Relaxed crystal structures

NaHSO4·H2O (Cc), relaxed in r2SCAN:
{"group": "Cc", "cell": {"a": 7.777, "b": 7.725, "c": 7.969, "beta": 117.19}, "sites": [["Na", "4a", 0, 0.4731, 0], ["S", "4a", -0.0175, 0.1182, 0.2511], ["O", "4a", 0.1598, 0.032, 0.4246], ["O", "4a", -0.1595, -0.0183, 0.1616], ["O", "4a", 0.0707, 0.1797, 0.1345], ["O", "4a", -0.0894, 0.2585, 0.3233], ["O", "4a", 0.027, 0.6569, 0.2486], ["H", "4a", 0.117, -0.0403, 0.5033], ["H", "4a", 0.1578, 0.6987, 0.2872], ["H", "4a", -0.0533, 0.7599, 0.2045]]}

Na2SO4·H2O (P21), relaxed in r2SCAN:
{"group": "P2_1", "cell": {"a": 6.142, "b": 5.069, "c": 8.667, "beta": 101.96}, "sites": [["Na", "2a", 0.2396, 0.4897, 0.9827], ["Na", "2a", 0.5847, 0.4949, 0.3623], ["S", "2a", 0.3241, 0.0435, 0.2172], ["O", "2a", 0.0983, 0.1493, 0.15], ["O", "2a", 0.3877, 0.1162, 0.3857], ["O", "2a", 0.4844, 0.1703, 0.1327], ["O", "2a", 0.3281, 0.7541, 0.1997], ["O", "2a", 0.9573, 0.4152, 0.4124], ["H", "2a", 0.0401, 0.3611, 0.3336], ["H", "2a", 0.0251, 0.5754, 0.4621]]}

Na2SO4·H2O (Pmn21), relaxed in PBEsol:
{"group": "Pmn2_1", "cell": {"a": 8.085, "b": 4.972, "c": 5.732}, "sites": [["Na", "4b", 0.2155, 0.1625, 0], ["H", "2a", 0, 0.6881, 0.0771], ["H", "2a", 0, 0.7643, 0.8096], ["S", "2a", 0, 0.3761, 0.4948], ["O", "2a", 0, 0.3324, 0.2371], ["O", "2a", 0, 0.6759, 0.5336], ["O", "2a", 0, 0.8428, 0.9701], ["O", "4b", 0.1515, 0.2601, 0.601]]}

NaOH·H2O (Pna21), relaxed in r2SCAN:
{"group": "Pna2_1", "cell": {"a": 6.948, "b": 6.109, "c": 4.951}, "sites": [["Na", "4a", 0.4087, 0.1514, 0.489], ["O", "4a", 0.1048, 0.0434, 0.3639], ["O", "4a", 0.3672, 0.1307, 0.9672], ["H", "4a", 0.2542, 0.1024, 0.0837], ["H", "4a", 0.3726, 0.2969, 0.9409], ["H", "4a", 0.0125, 0.0197, 0.2191]]}

Na2SO4·H2O (P1), relaxed in PBEsol:
{"group": "P1", "cell": {"a": 5.075, "b": 6.111, "c": 8.823, "alpha": 77.82, "beta": 89.18, "gamma": 89.29}, "sites": [["Na", "1a", 0, 0, 0], ["Na", "1a", 0.0053, 0.6505, 0.3869], ["Na", "1a", 0.4849, 0.8534, 0.6419], ["Na", "1a", 0.5079, 0.4871, 0.0212], ["H", "1a", 0.0585, 0.2198, 0.4408], ["H", "1a", 0.331, 0.3492, 0.5966], ["H", "1a", 0.563, 0.2681, 0.4956], ["H", "1a", 0.8317, 0.2202, 0.3144], ["S", "1a", 0.0549, 0.5731, 0.8006], ["S", "1a", 0.5451, 0.909, 0.2315], ["O", "1a", 0.1279, 0.357, 0.9039], ["O", "1a", 0.1562, 0.578, 0.6391], ["O", "1a", 0.1872, 0.7578, 0.8573], ["O", "1a", 0.255, 0.9041, 0.2151], ["O", "1a", 0.3873, 0.2273, 0.5439], ["O", "1a", 0.6152, 0.8358, 0.3976], ["O", "1a", 0.647, 0.141, 0.17], ["O", "1a", 0.6774, 0.7563, 0.1418], ["O", "1a", 0.7653, 0.6073, 0.7985], ["O", "1a", 0.8877, 0.2873, 0.4023]]}

NaOH·H2O (Cc), relaxed in PBEsol:
{"group": "Cc", "cell": {"a": 8.083, "b": 6.144, "c": 5.923, "beta": 130.05}, "sites": [["Na", "4a", 0, 0.8861, 0], ["O", "4a", 0.3352, 0.8669, 0.1249], ["O", "4a", 0.8769, 0.7826, 0.2452], ["H", "4a", 0.3592, 0.8176, -0.0164], ["H", "4a", 0.3695, 0.0289, 0.1701], ["H", "4a", 0.7208, 0.8049, 0.0941]]}

NaOH·H2O (Cc), relaxed in r2SCAN:
{"group": "Cc", "cell": {"a": 8.584, "b": 6.109, "c": 5.802, "beta": 134.91}, "sites": [["Na", "4a", 0, 0.8868, 0], ["O", "4a", 0.3057, 0.8738, 0.0768], ["O", "4a", 0.8484, 0.7941, 0.1921], ["H", "4a", 0.3367, 0.8195, -0.0493], ["H", "4a", 0.34, 0.0348, 0.1228], ["H", "4a", 0.693, 0.8247, 0.0412]]}

NaOH·H2O (Cc), relaxed in PBE0:
{"group": "Cc", "cell": {"a": 7.848, "b": 6.053, "c": 6.07, "beta": 123.18}, "sites": [["Na", "4a", 0, 0.8815, 0], ["O", "4a", 0.3447, 0.8606, 0.1498], ["O", "4a", 0.8865, 0.7867, 0.2664], ["H", "4a", 0.3653, 0.8166, 0.0079], ["H", "4a", 0.3744, 0.0215, 0.188], ["H", "4a", 0.744, 0.8164, 0.1434]]}

NaSH·H2O (Cc), relaxed in r2SCAN:
{"group": "Cc", "cell": {"a": 8.239, "b": 6.979, "c": 7.187, "beta": 120.95}, "sites": [["Na", "4a", 0, 0.8502, 0], ["O", "4a", 0.3347, 0.8422, 0.1933], ["S", "4a", 0.91, 0.7843, 0.317], ["H", "4a", 0.3668, 0.8094, 0.0825], ["H", "4a", 0.3679, 0.9788, 0.2275], ["H", "4a", 0.7233, 0.8146, 0.1841]]}
